Relaxed structures: InH2F

In InH2F, every In atom was replaced by Al, Sc, Ga or Tl. Each began in the structure of InH2F, and the atoms and the lattice relaxed within its symmetry.

AlH2F (P4/mmm), relaxed in PBE (VASP):
{"group": "P4/mmm", "cell": {"a": 3.399, "c": 3.682}, "sites": [["Al", "1d", 0.5, 0.5, 0.5], ["F", "1c", 0.5, 0.5, 0], ["H", "2e", 0, 0.5, 0.5]]}

TlH2F (P4/mmm), unstable to distortion according to a learned potential, relaxed in PBE (VASP):
{"group": "P4/mmm", "cell": {"a": 3.839, "c": 4.617}, "sites": [["F", "1c", 0.5, 0.5, 0], ["H", "2e", 0, 0.5, 0.5], ["Tl", "1d", 0.5, 0.5, 0.5]]}

TlH2F (P4/mmm), held on the lattice of InH2F, relaxed in PBE (VASP):
{"group": "P4/mmm", "cell": {"a": 3.795, "c": 4.349}, "sites": [["F", "1c", 0.5, 0.5, 0], ["H", "2e", 0, 0.5, 0.5], ["Tl", "1d", 0.5, 0.5, 0.5]]}
